Relaxed point defects in In10Sn6S21 (P1)

Each is one defect in a periodic cell, named by the atoms that it adds and removes. Nearby atoms may have rearranged, and its site needn't be the most stable one. Unless it was free, the lattice is the bulk crystal's, which may come from another functional.

S in place of one In atom (In59S127Sn36, charge +2, atomic moments summing to 0.7 μB), relaxed in r2SCAN:
222
Lattice="11.6643 -0.0138 -0.0087 0.1154 15.8142 0.0365 0.2044 2.7185 27.876" pbc="T T T"
In 0.158 15.688 0.144
S 5.901 13.918 0.194
S 9.813 13.914 0.181
S 2.007 13.96 0.345
S 9.878 9.867 0.39
S 2.07 9.776 0.474
S 5.979 9.838 0.478
Sn 4.073 11.741 0.826
Sn 7.974 11.696 0.93
Sn 0.334 11.784 0.913
S 0.105 6.837 1.543
S 3.961 6.781 1.633
S 7.878 6.766 1.587
S 9.803 3.645 2.342
S 1.984 3.658 2.353
S 5.899 3.664 2.358
In 5.922 8.233 2.505
In 9.795 8.299 2.499
S 3.864 0.308 2.58
S 7.818 0.301 2.58
In 2.081 8.314 2.606
S 11.621 0.345 2.65
In 3.947 4.963 3.399
In 7.859 4.97 3.401
In 0.07 4.928 3.477
In 5.836 1.547 3.592
In 1.936 1.602 3.704
S 2.021 12.859 3.712
S 5.93 12.888 3.687
S 9.821 12.875 3.684
In 9.677 1.649 3.783
S 7.868 9.535 3.828
S 11.743 9.552 3.815
S 4.02 9.552 3.894
S 9.889 6.487 4.635
S 1.974 6.506 4.67
S 5.955 6.494 4.713
In 4.001 14.399 4.675
In 7.888 14.392 4.695
In 11.77 14.39 4.693
S 3.962 3.514 5.528
S 7.916 3.468 5.503
S 0.093 3.429 5.574
In 2.036 11.415 5.716
In 5.914 11.395 5.66
In 9.813 11.39 5.666
S 2.086 15.91 5.697
S 5.966 15.943 5.656
S 9.841 15.895 5.728
In 7.838 8.046 5.933
In 11.742 8.027 5.916
In 3.993 8.062 5.972
In 9.817 4.742 6.828
In 2.027 4.758 6.844
In 5.92 4.762 6.814
S 3.994 12.682 6.765
S 7.871 12.662 6.753
S 11.751 12.664 6.772
S 2.018 9.332 7.01
S 9.802 9.319 6.987
S 5.934 9.355 7.033
S 7.879 6.235 7.771
S 11.75 6.229 7.795
S 3.969 6.259 7.792
Sn 3.788 1.184 8.486
Sn 7.683 1.178 8.482
Sn 11.563 1.176 8.485
S 9.707 3.146 8.874
S 1.938 3.159 8.885
S 5.825 3.157 8.851
S 5.973 14.802 9.142
S 2.083 14.806 9.153
S 9.858 14.799 9.153
In 7.895 12.946 9.364
In 11.779 12.941 9.376
In 4.008 12.952 9.372
S 2.064 11.314 9.859
S 5.953 11.311 9.861
S 9.836 11.301 9.854
Sn 4.016 8.206 10.094
Sn 7.899 8.207 10.091
Sn 11.789 8.189 10.077
Sn 11.202 4.14 10.822
Sn 3.43 4.15 10.838
Sn 7.303 4.151 10.82
S 2.069 6.775 11.091
S 5.963 6.77 11.084
S 9.841 6.763 11.091
S 11.642 1.347 11.186
S 3.87 1.356 11.182
S 7.756 1.354 11.179
In 2.066 15.479 11.631
In 5.96 15.476 11.624
In 9.84 15.468 11.635
S 4.005 13.587 12.009
S 7.891 13.578 12.014
S 11.776 13.569 12.011
In 2.127 11.392 12.365
In 6.018 11.388 12.364
In 9.903 11.387 12.36
S 0.183 9.748 12.726
S 4.072 9.745 12.721
S 7.961 9.736 12.722
S 6.077 3.946 13.279
S 9.965 3.949 13.269
S 2.188 3.959 13.275
Sn 0.754 6.168 13.626
Sn 8.53 6.155 13.604
Sn 4.626 6.135 13.66
S 2.076 15.729 14.179
S 5.973 15.729 14.174
S 9.857 15.719 14.186
Sn 0.621 2.318 14.593
Sn 4.512 2.311 14.609
Sn 8.398 2.326 14.604
In 4.062 13.997 14.69
In 7.945 13.99 14.717
In 11.831 13.981 14.718
S 2.103 12.229 14.769
S 5.986 12.22 14.769
S 9.873 12.209 14.771
S 2.156 7.88 15.296
S 6.04 7.876 15.29
S 9.932 7.879 15.273
Sn 0.241 9.788 15.435
Sn 4.129 9.779 15.431
Sn 8.02 9.773 15.433
S 0.249 4.987 16.208
S 4.142 4.983 16.211
S 8.03 4.97 16.213
S 2.07 1.888 16.958
S 5.945 1.894 16.97
S 9.838 1.897 16.962
In 6.07 6.324 17.343
In 9.949 6.326 17.327
S 4.075 14.427 17.261
S 7.937 14.373 17.306
S 11.824 14.369 17.304
In 2.179 6.316 17.351
S 5.995 10.847 17.973
S 9.94 10.821 17.977
S 2.159 10.888 17.973
In 4.058 3.148 18.242
In 0.188 3.169 18.197
In 7.938 3.153 18.212
In 2.128 15.633 18.618
In 9.88 15.626 18.625
In 6.01 15.652 18.662
S 0.206 7.637 18.838
S 7.963 7.624 18.837
S 4.064 7.629 18.884
In 7.983 12.294 18.93
In 4.073 12.405 18.894
In 11.876 12.335 18.996
S 2.171 4.597 19.264
S 6.048 4.617 19.258
S 9.968 4.617 19.263
In 2.161 9.338 19.944
S 7.983 16.969 19.92
S 11.861 16.954 19.895
In 6.052 9.362 19.998
In 9.928 9.386 20.046
S 4.084 16.967 19.957
S 5.999 13.612 20.221
S 9.894 13.615 20.236
S 2.17 13.681 20.247
Sn 7.868 5.931 21.011
Sn 11.761 5.938 20.973
Sn 3.984 6.001 21.147
S 0.254 10.699 21.095
S 4.118 10.678 21.146
S 7.992 10.703 21.088
S 9.904 7.626 21.909
S 6.023 7.668 21.924
S 2.136 7.77 21.971
S 2.091 3.284 22.431
S 6.09 3.454 22.404
In 11.835 17.419 22.417
S 9.898 3.417 22.457
In 8.032 17.43 22.525
In 4.275 17.557 22.534
Sn 8.311 13.007 22.595
Sn 4.421 13.096 22.639
Sn 0.447 12.756 22.856
S 6.023 15.715 23.036
S 9.93 15.708 23.028
S 2.019 15.602 23.234
Sn 3.721 9.396 23.497
Sn 11.544 8.549 23.911
Sn 7.537 8.684 23.949
S 6.158 11.705 24.115
S 10.013 11.687 24.088
S 2.402 11.593 24.168
S 4.073 5.934 24.534
S 11.85 5.883 24.582
In 9.763 4.39 24.74
S 7.842 5.97 24.659
In 2.235 4.242 24.772
In 5.9 4.176 24.853
S 0.429 17.678 25.224
S 8.058 17.895 25.245
S 4.263 18.003 25.217
S 1.71 15.982 25.258
In 6.015 15.973 25.57
In 9.877 16.008 25.557
S 0.403 14.474 25.877
S 4.136 14.303 26.07
S 8.048 14.327 26.092
S 2.046 8.517 26.16
S 10.017 8.544 26.178
S 6.104 8.601 26.168
Sn 8.436 11.686 26.212
Sn 4.511 11.757 26.213
Sn 4.131 7.023 26.986
Sn 0.621 10.616 27.001
Sn 11.865 6.818 27.15
S 10 4.209 27.244
Sn 7.966 7.093 27.208
S 2.107 4.303 27.307
S 6.031 4.317 27.408
In 4.164 18.431 27.884
In 8.079 18.465 27.886

Sn in place of one S atom (In60S125Sn37, charge -2), relaxed in r2SCAN:
222
Lattice="11.6643 -0.0138 -0.0087 0.1154 15.8142 0.0365 0.2044 2.7185 27.876" pbc="T T T"
S 6.034 9.714 0.244
S 2.076 13.893 0.212
S 5.927 13.893 0.22
S 9.825 13.878 0.211
S 2.082 9.723 0.274
S 9.85 9.827 0.536
Sn 4.158 11.611 0.84
Sn 0.262 11.69 0.855
Sn 8.071 11.807 0.941
S 3.953 6.488 1.484
S 7.886 6.78 1.66
S 11.679 6.772 1.654
In 5.855 8.122 2.341
S 5.902 3.549 2.384
S 1.975 3.555 2.382
S 9.77 3.602 2.382
In 2.048 8.11 2.363
S 11.637 0.238 2.587
In 9.783 8.268 2.632
S 4.023 16.025 2.6
S 7.961 16.051 2.623
In 3.942 4.858 3.425
In 0.06 4.904 3.465
In 7.827 4.893 3.461
In 5.873 1.443 3.624
In 1.95 1.454 3.632
S 2.026 12.887 3.739
S 5.945 12.871 3.745
S 9.806 12.861 3.655
In 9.739 1.56 3.77
Sn 3.957 9.633 3.771
S 7.974 9.616 4.022
S 11.59 9.6 4.012
In 4.006 14.336 4.742
In 7.921 14.294 4.737
In 11.752 14.286 4.726
S 1.873 6.311 4.774
S 6.031 6.31 4.762
S 9.783 6.407 4.789
In 9.808 11.036 5.428
S 7.898 3.31 5.574
S 11.66 3.31 5.57
S 3.948 3.4 5.551
In 2.079 11.3 5.714
In 5.918 11.292 5.719
S 9.864 15.823 5.734
S 2.082 15.877 5.705
S 5.987 15.87 5.699
In 3.958 7.987 6.026
In 7.853 7.962 5.995
In 11.724 7.957 5.995
S 7.949 12.517 6.726
S 11.704 12.503 6.714
In 1.978 4.641 6.789
In 5.916 4.638 6.78
In 9.779 4.629 6.825
S 4.001 12.631 6.822
S 1.945 9.248 7.161
S 5.979 9.244 7.162
S 9.793 9.162 7.181
S 3.955 6.153 7.817
S 7.84 6.105 7.877
S 11.721 6.097 7.877
Sn 3.785 1.156 8.507
Sn 7.68 1.169 8.521
Sn 11.565 1.175 8.531
S 1.93 3.107 8.881
S 5.805 3.111 8.874
S 9.694 3.109 8.925
S 9.863 14.739 9.133
S 2.075 14.771 9.138
S 5.991 14.766 9.138
In 7.903 12.89 9.308
In 11.775 12.882 9.293
In 4.009 12.938 9.399
Sn 3.971 8.037 9.849
Sn 7.861 8.063 9.83
Sn 11.755 8.057 9.829
S 2.067 11.302 9.905
S 5.95 11.295 9.904
S 9.84 11.268 9.899
Sn 3.345 4.249 10.814
Sn 7.233 4.287 10.768
Sn 11.117 4.309 10.792
S 2.047 6.697 11.004
S 5.926 6.704 11.006
S 9.819 6.717 11.013
S 3.871 1.323 11.195
S 7.766 1.324 11.21
S 11.646 1.319 11.214
In 9.841 15.443 11.608
In 2.051 15.464 11.615
In 5.963 15.461 11.616
S 3.999 13.595 12.033
S 7.888 13.569 12.026
S 11.777 13.563 12.023
In 2.128 11.367 12.4
In 6.03 11.361 12.399
In 9.913 11.357 12.392
S 0.187 9.746 12.781
S 4.074 9.75 12.774
S 7.964 9.737 12.774
S 2.19 4.003 13.323
S 6.074 4.003 13.313
S 9.964 4.013 13.308
Sn 0.632 6.122 13.736
Sn 4.519 6.117 13.723
Sn 8.403 6.12 13.716
S 2.085 15.748 14.186
S 5.971 15.746 14.185
S 9.86 15.739 14.18
Sn 0.658 2.287 14.599
Sn 4.546 2.299 14.604
Sn 8.429 2.305 14.585
In 4.064 14.008 14.714
In 7.952 13.998 14.691
In 11.836 13.991 14.683
S 9.877 12.245 14.79
S 2.106 12.26 14.795
S 5.989 12.257 14.793
S 2.135 7.905 15.313
S 6.022 7.899 15.308
S 9.911 7.895 15.302
Sn 0.226 9.804 15.439
Sn 4.112 9.799 15.436
Sn 8 9.795 15.433
S 8.016 5.048 16.24
S 0.243 5.06 16.249
S 4.126 5.052 16.247
S 2.064 1.963 16.966
S 5.951 1.962 16.968
S 9.842 1.959 16.961
S 4.058 14.449 17.29
S 7.936 14.441 17.287
S 11.826 14.436 17.276
In 2.17 6.41 17.409
In 6.05 6.401 17.399
In 9.942 6.394 17.39
S 2.144 10.893 17.931
S 6.025 10.9 17.929
S 9.919 10.885 17.927
In 0.189 3.228 18.266
In 4.069 3.228 18.267
In 7.958 3.22 18.256
In 2.117 15.71 18.63
In 6.006 15.713 18.635
In 9.895 15.704 18.622
S 4.063 7.69 18.896
S 7.952 7.685 18.881
S 11.842 7.682 18.886
In 4.083 12.37 18.908
In 7.977 12.358 18.89
In 11.877 12.357 18.886
S 2.162 4.666 19.291
S 6.055 4.663 19.286
S 9.942 4.657 19.279
S 4.092 17.01 19.921
S 7.985 17.003 19.919
S 11.87 16.997 19.912
In 2.168 9.436 19.989
In 6.021 9.44 19.981
In 9.916 9.435 19.983
S 2.133 13.683 20.194
S 6.012 13.679 20.203
S 9.908 13.665 20.187
S 0.227 10.779 21.058
S 4.108 10.785 21.074
S 7.987 10.775 21.057
Sn 7.865 6.062 21.177
Sn 11.755 6.054 21.174
Sn 3.987 6.055 21.28
S 9.87 7.797 21.943
S 2.093 7.805 21.966
S 5.99 7.806 21.95
S 2.143 3.379 22.449
S 6.041 3.366 22.444
S 9.93 3.365 22.448
Sn 8.388 13.193 22.537
Sn 0.544 13.122 22.577
Sn 4.501 13.211 22.557
In 0.317 17.437 22.558
In 4.193 17.438 22.557
In 8.09 17.433 22.555
S 2.232 15.691 23.031
S 6.111 15.681 23.032
S 10.002 15.678 23.012
Sn 7.319 9.298 23.82
Sn 11.182 9.281 23.808
Sn 3.418 9.227 23.859
S 2.261 11.7 24.048
S 6.202 11.746 24.045
S 10.053 11.741 23.99
S 4.086 5.921 24.507
S 7.977 5.892 24.539
S 11.86 5.89 24.539
In 2.168 4.304 24.796
In 6.016 4.295 24.791
In 9.927 4.259 24.805
S 4.199 17.83 25.249
S 0.307 17.828 25.275
S 8.085 17.815 25.261
In 2.269 15.979 25.572
In 6.159 15.983 25.577
In 10.057 15.985 25.556
S 0.343 14.288 26.035
S 4.251 14.28 25.989
S 9.947 8.649 26.069
S 2.161 8.694 26.119
S 6.08 8.699 26.097
S 8.16 14.314 26.068
Sn 0.711 11.589 26.231
Sn 4.6 11.597 26.213
Sn 8.462 11.687 26.376
Sn 7.987 7.09 26.946
Sn 11.858 7.078 26.948
Sn 4.105 7.191 27.086
S 2.172 4.286 27.33
S 6.049 4.283 27.326
S 9.947 4.261 27.338
In 4.225 18.444 27.862
In 0.357 18.458 27.906
In 8.104 18.453 27.892

Sn in place of one S atom (In60S125Sn37, charge -1, atomic moments summing to 0.6 μB), relaxed in r2SCAN:
222
Lattice="11.6643 -0.0138 -0.0087 0.1154 15.8142 0.0365 0.2044 2.7185 27.876" pbc="T T T"
S 2.07 9.701 0.219
S 6.044 9.696 0.184
S 2.088 13.866 0.208
S 5.911 13.865 0.21
S 9.824 13.865 0.201
S 9.845 9.802 0.523
Sn 4.16 11.611 0.752
Sn 0.249 11.654 0.824
Sn 8.064 11.783 0.899
S 3.953 6.465 1.461
S 11.665 6.745 1.662
S 7.902 6.753 1.669
In 2.034 8.096 2.282
In 5.871 8.108 2.254
S 1.982 3.565 2.396
S 5.897 3.56 2.397
S 9.771 3.598 2.395
In 9.783 8.278 2.641
S 4.022 16.001 2.599
S 7.927 16.017 2.599
S 11.786 16.01 2.603
In 3.943 4.874 3.448
In 0.069 4.905 3.476
In 7.818 4.895 3.473
In 5.862 1.444 3.618
In 1.959 1.453 3.624
In 9.738 1.501 3.671
Sn 3.963 9.601 3.681
S 9.814 12.87 3.654
S 2.06 12.764 3.79
S 5.928 12.776 3.781
S 7.972 9.619 4.03
S 11.594 9.6 4.011
In 4.011 14.301 4.723
In 7.925 14.295 4.738
In 11.753 14.282 4.723
S 1.96 6.385 4.783
S 5.945 6.386 4.774
S 9.782 6.42 4.784
In 9.806 11.039 5.409
S 3.949 3.411 5.573
S 7.865 3.378 5.58
S 11.693 3.375 5.579
S 2.074 15.838 5.674
S 5.986 15.842 5.676
S 9.862 15.866 5.703
In 5.978 11.337 5.831
In 2.011 11.368 5.868
In 7.87 7.973 6.002
In 11.711 7.969 5.996
In 3.964 8.007 6.09
In 1.997 4.68 6.807
In 5.902 4.677 6.8
In 9.781 4.655 6.839
S 7.984 12.553 6.76
S 11.655 12.552 6.759
S 4.007 12.632 6.851
S 9.797 9.197 7.183
S 1.958 9.26 7.163
S 5.972 9.253 7.17
S 7.84 6.142 7.87
S 11.731 6.139 7.867
S 3.956 6.173 7.867
Sn 3.792 1.191 8.533
Sn 7.68 1.184 8.537
Sn 11.572 1.188 8.545
S 1.93 3.134 8.899
S 5.803 3.13 8.892
S 9.695 3.124 8.926
S 2.072 14.784 9.149
S 5.985 14.779 9.148
S 9.858 14.773 9.15
In 7.904 12.921 9.355
In 11.774 12.918 9.353
In 4.008 12.955 9.435
Sn 3.978 8.073 9.945
Sn 7.867 8.066 9.869
Sn 11.752 8.066 9.872
S 2.064 11.312 9.908
S 5.953 11.308 9.907
S 9.841 11.289 9.91
Sn 3.343 4.254 10.841
Sn 7.222 4.261 10.82
Sn 11.118 4.278 10.83
S 2.046 6.709 11.036
S 5.935 6.714 11.038
S 9.823 6.71 11.019
S 3.868 1.332 11.208
S 7.757 1.338 11.217
S 11.644 1.332 11.22
In 2.052 15.471 11.629
In 5.957 15.467 11.629
In 9.838 15.458 11.628
S 3.997 13.6 12.043
S 7.883 13.584 12.033
S 11.778 13.577 12.029
In 9.91 11.345 12.4
In 2.124 11.362 12.405
In 6.031 11.355 12.402
S 0.186 9.738 12.784
S 4.072 9.742 12.77
S 7.961 9.729 12.779
S 2.181 4.003 13.335
S 6.065 3.994 13.329
S 9.953 4.006 13.318
Sn 0.621 6.122 13.747
Sn 4.505 6.108 13.748
Sn 8.394 6.12 13.729
S 2.084 15.748 14.196
S 5.969 15.744 14.194
S 9.859 15.739 14.193
Sn 0.653 2.288 14.617
Sn 4.538 2.287 14.621
Sn 8.422 2.302 14.606
In 4.062 14.002 14.721
In 7.95 13.995 14.701
In 11.836 13.989 14.696
S 5.988 12.248 14.792
S 9.877 12.239 14.79
S 2.104 12.253 14.795
S 2.136 7.896 15.313
S 6.022 7.891 15.31
S 9.91 7.888 15.304
Sn 0.226 9.794 15.448
Sn 4.114 9.787 15.443
Sn 8 9.785 15.443
S 8.014 5.042 16.244
S 4.124 5.049 16.256
S 0.239 5.055 16.256
S 2.066 1.963 16.972
S 5.952 1.961 16.972
S 9.844 1.958 16.968
S 4.058 14.443 17.29
S 7.938 14.435 17.289
S 11.828 14.43 17.279
In 2.165 6.406 17.413
In 6.05 6.398 17.404
In 9.94 6.391 17.395
S 2.147 10.883 17.922
S 6.025 10.888 17.92
S 9.92 10.876 17.917
In 0.191 3.229 18.272
In 4.072 3.226 18.275
In 7.96 3.22 18.264
In 2.12 15.708 18.629
In 6.006 15.712 18.631
In 9.896 15.703 18.621
S 4.064 7.687 18.894
S 7.952 7.681 18.877
S 11.842 7.68 18.88
In 7.98 12.346 18.878
In 0.215 12.358 18.882
In 4.087 12.358 18.893
S 2.165 4.663 19.297
S 6.055 4.659 19.291
S 9.942 4.654 19.285
S 4.093 17.008 19.921
S 7.984 17 19.916
S 11.873 16.995 19.911
In 2.166 9.432 19.983
In 6.023 9.434 19.975
In 9.916 9.432 19.978
S 2.14 13.674 20.185
S 6.015 13.671 20.192
S 9.911 13.658 20.178
S 0.227 10.776 21.045
S 7.986 10.771 21.048
S 4.109 10.78 21.065
Sn 7.863 6.06 21.178
Sn 11.754 6.052 21.168
Sn 3.986 6.057 21.264
S 5.988 7.805 21.947
S 9.87 7.794 21.938
S 2.091 7.804 21.96
S 6.043 3.369 22.444
S 2.145 3.381 22.45
S 9.932 3.367 22.45
Sn 0.548 13.137 22.543
Sn 4.504 13.213 22.525
Sn 8.392 13.204 22.507
In 0.32 17.44 22.545
In 4.195 17.441 22.55
In 8.09 17.437 22.542
S 2.23 15.689 23.019
S 6.113 15.681 23.016
S 10.002 15.68 22.998
Sn 3.416 9.238 23.827
Sn 7.325 9.294 23.795
Sn 11.184 9.276 23.789
S 2.26 11.704 24.018
S 6.206 11.739 24.024
S 10.05 11.74 23.955
S 4.09 5.923 24.508
S 7.975 5.893 24.532
S 11.866 5.893 24.531
In 2.172 4.308 24.794
In 6.016 4.295 24.791
In 9.93 4.273 24.799
S 4.199 17.823 25.244
S 0.311 17.82 25.269
S 8.082 17.808 25.256
In 10.059 15.982 25.538
In 2.265 15.974 25.558
In 6.158 15.982 25.556
S 0.337 14.279 26.017
S 4.249 14.264 25.965
S 8.163 14.307 26.048
S 9.951 8.646 26.057
S 2.164 8.698 26.102
S 6.083 8.704 26.086
Sn 0.702 11.572 26.176
Sn 4.604 11.554 26.166
Sn 8.47 11.676 26.309
Sn 7.991 7.093 26.933
Sn 11.866 7.083 26.936
Sn 4.108 7.192 27.054
S 2.17 4.273 27.332
S 6.049 4.265 27.33
S 9.95 4.253 27.333
In 0.358 18.44 27.877
In 4.221 18.431 27.85
In 8.108 18.44 27.861

Sn in place of one In atom (In59S126Sn37, charge +1), relaxed in r2SCAN:
222
Lattice="11.6643 -0.0138 -0.0087 0.1154 15.8142 0.0365 0.2044 2.7185 27.876" pbc="T T T"
S 2.054 13.866 0.215
S 5.928 13.89 0.211
S 9.835 13.882 0.21
S 2.09 9.764 0.49
S 5.97 9.768 0.459
S 9.867 9.774 0.467
Sn 8.007 11.686 0.925
Sn 0.224 11.669 0.964
Sn 4.123 11.68 0.958
S 0.067 6.719 1.627
S 3.959 6.714 1.622
S 7.844 6.709 1.614
S 2.001 3.6 2.36
S 5.889 3.592 2.355
S 9.777 3.586 2.35
In 2.012 8.184 2.538
In 5.898 8.186 2.521
In 9.787 8.185 2.518
S 0.148 16.041 2.574
S 4.026 16.036 2.578
S 7.921 16.031 2.563
In 0.06 4.908 3.419
In 3.95 4.904 3.416
In 7.838 4.9 3.411
In 1.974 1.501 3.604
In 5.866 1.486 3.589
In 9.751 1.484 3.589
S 5.94 12.846 3.672
S 9.831 12.842 3.678
S 2.054 12.861 3.679
S 3.945 9.529 3.831
S 7.828 9.517 3.82
S 11.719 9.519 3.822
S 2.007 6.48 4.716
S 5.897 6.472 4.709
S 9.786 6.472 4.705
In 7.906 14.347 4.699
In 11.793 14.349 4.704
In 4.025 14.353 4.711
S 0.063 3.48 5.558
S 3.95 3.476 5.556
S 7.841 3.473 5.551
In 2.081 11.335 5.628
In 5.969 11.34 5.633
In 9.855 11.336 5.637
S 2.095 15.899 5.659
S 5.985 15.901 5.654
S 9.862 15.894 5.652
In 3.964 8.011 5.915
In 7.85 8.008 5.906
In 11.738 8.004 5.907
S 4.013 12.617 6.737
S 7.906 12.62 6.738
S 11.798 12.613 6.729
In 2.009 4.725 6.829
In 5.899 4.72 6.823
In 9.789 4.717 6.821
S 2.024 9.301 7.003
S 5.911 9.3 6.997
S 9.797 9.292 6.995
S 3.957 6.231 7.805
S 7.85 6.228 7.799
S 11.736 6.224 7.799
Sn 3.799 1.224 8.535
Sn 7.688 1.216 8.534
Sn 11.576 1.216 8.531
S 1.922 3.168 8.902
S 5.812 3.161 8.896
S 9.699 3.159 8.894
S 2.085 14.783 9.13
S 5.972 14.779 9.126
S 9.863 14.776 9.122
In 4.008 12.944 9.365
In 7.901 12.942 9.363
In 11.787 12.935 9.357
Sn 3.985 8.101 9.942
Sn 7.874 8.096 9.937
Sn 11.762 8.093 9.935
S 2.065 11.305 9.862
S 5.956 11.304 9.857
S 9.845 11.296 9.856
Sn 3.332 4.262 10.87
Sn 7.219 4.258 10.866
Sn 11.107 4.254 10.862
S 2.053 6.73 11.029
S 5.943 6.725 11.027
S 9.83 6.72 11.024
S 3.866 1.334 11.205
S 7.756 1.33 11.204
S 11.642 1.325 11.201
In 9.836 15.447 11.608
In 2.059 15.457 11.614
In 5.95 15.454 11.612
S 3.999 13.58 12.021
S 7.886 13.574 12.02
S 11.774 13.569 12.014
In 9.908 11.348 12.361
In 2.132 11.359 12.368
In 6.02 11.354 12.364
S 4.071 9.732 12.75
S 7.959 9.727 12.745
S 0.183 9.736 12.75
S 2.163 3.991 13.34
S 6.052 3.985 13.338
S 9.939 3.981 13.333
Sn 0.584 6.097 13.774
Sn 4.473 6.092 13.773
Sn 8.362 6.089 13.768
S 2.081 15.726 14.187
S 5.97 15.724 14.184
S 9.857 15.718 14.18
Sn 0.651 2.257 14.624
Sn 4.538 2.253 14.625
Sn 8.427 2.25 14.619
In 4.062 13.977 14.71
In 7.949 13.972 14.707
In 11.836 13.967 14.704
S 2.1 12.231 14.774
S 5.989 12.225 14.771
S 9.875 12.219 14.769
S 2.128 7.879 15.319
S 6.016 7.876 15.316
S 9.904 7.871 15.313
Sn 0.219 9.783 15.432
Sn 4.108 9.778 15.43
Sn 7.996 9.774 15.427
S 0.228 5.038 16.264
S 4.118 5.033 16.261
S 8.005 5.029 16.26
S 2.053 1.937 16.992
S 5.941 1.937 16.99
S 9.832 1.929 16.986
S 4.046 14.405 17.307
S 7.933 14.402 17.305
S 11.819 14.395 17.302
In 2.158 6.377 17.414
In 6.046 6.371 17.411
In 9.935 6.368 17.411
S 6.026 10.87 17.945
S 9.92 10.861 17.943
S 2.141 10.877 17.95
In 0.18 3.201 18.289
In 4.065 3.197 18.289
In 7.957 3.192 18.284
In 2.107 15.675 18.632
In 5.996 15.677 18.637
In 9.882 15.671 18.633
S 4.061 7.669 18.901
S 7.948 7.663 18.896
S 11.835 7.661 18.893
In 4.086 12.333 18.925
In 7.978 12.322 18.91
In 11.868 12.322 18.917
S 2.158 4.636 19.308
S 6.046 4.629 19.306
S 9.938 4.624 19.307
S 4.083 16.972 19.942
S 7.973 16.974 19.938
S 11.863 16.963 19.936
In 2.148 9.428 20.003
In 6.029 9.427 20.003
In 9.918 9.418 20
S 6.013 13.646 20.218
S 9.898 13.64 20.215
S 2.124 13.662 20.234
S 0.219 10.76 21.095
S 4.105 10.759 21.097
S 7.993 10.756 21.092
Sn 11.758 6.043 21.166
Sn 3.982 6.055 21.17
Sn 7.867 6.054 21.159
S 2.093 7.785 21.955
S 5.982 7.781 21.953
S 9.87 7.773 21.951
S 2.144 3.311 22.456
S 6.026 3.341 22.484
S 9.926 3.335 22.485
In 0.303 17.405 22.549
In 4.209 17.405 22.546
Sn 0.644 13.131 22.589
Sn 4.554 13.175 22.564
Sn 8.443 13.173 22.556
In 8.087 17.402 22.554
S 2.233 15.603 23.102
S 6.104 15.646 23.052
S 10.011 15.642 23.051
Sn 3.428 9.243 23.805
Sn 11.196 9.235 23.81
Sn 7.315 9.257 23.804
S 2.292 11.69 24.12
S 6.175 11.711 24.122
S 10.068 11.701 24.094
S 0.209 5.915 24.534
S 4.064 5.909 24.535
S 7.966 5.972 24.529
In 2.139 4.279 24.783
In 6.058 4.356 24.77
In 9.886 4.357 24.766
S 8.079 17.781 25.245
S 0.38 17.722 25.27
S 4.118 17.726 25.268
Sn 2.262 15.942 25.615
In 6.164 15.932 25.59
In 10.035 15.933 25.588
S 2.167 8.679 26.094
S 6.051 8.68 26.097
S 9.958 8.659 26.1
S 8.138 14.247 26.081
S 0.394 14.257 26.077
S 4.209 14.267 26.079
Sn 0.779 11.517 26.333
Sn 4.637 11.517 26.313
Sn 8.52 11.579 26.294
Sn 4.089 7.101 26.977
Sn 7.983 7.134 27.006
Sn 11.873 7.08 26.971
S 2.156 4.253 27.32
S 6.044 4.265 27.288
S 9.934 4.259 27.282
In 8.106 18.42 27.829
In 11.98 18.432 27.845
In 4.231 18.444 27.852
